Relaxed surfaces of TaNi5PdTe2 (C2/m)

Miller indices refer to the conventional cell with roughly a = 20.3 Å, b = 3.7 Å, c = 7.5 Å, beta = 101.5°. A slab's termination, or an adsorbate's site, needn't be the most stable one. Unless it was free, the lattice is the bulk crystal's, which may come from another functional.

A (100) slab (20 Ni, 4 Pd, 4 Ta and 8 Te atoms), relaxed in r2SCAN:
36
Lattice="3.7486 0 0 0 7.4551 0 0 0 32.5263" pbc="T T F"
Te 1.874 1.119 7.64
Pd 0 3.045 7.552
Te 1.874 4.97 7.642
Ni 0 1.135 9.473
Ni 1.874 3.043 9.507
Ni 0 4.954 9.475
Ni 1.874 6.773 9.456
Ni 1.874 1.169 11.204
Ta 0 3.039 11.208
Ni 1.874 4.921 11.197
Ta 0 6.774 11.205
Ni 0 1.15 12.948
Ni 1.874 3.05 12.921
Ni 0 4.927 12.932
Ni 1.874 6.763 12.939
Te 1.874 4.976 14.737
Te 1.874 1.079 14.762
Pd 0 3.039 14.966
Pd 1.874 0.816 17.561
Te 0 2.775 17.764
Te 0 6.334 17.789
Ni 0 0.805 19.605
Ni 1.874 2.705 19.578
Ni 0 4.546 19.587
Ni 1.874 6.382 19.594
Ta 1.874 0.815 21.319
Ni 0 2.686 21.322
Ta 1.874 4.535 21.321
Ni 0 6.389 21.33
Ni 0 0.811 23.019
Ni 1.874 2.72 23.054
Ni 0 4.537 23.071
Ni 1.874 6.356 23.052
Te 0 2.736 24.886
Te 0 6.34 24.884
Pd 1.874 0.81 24.974
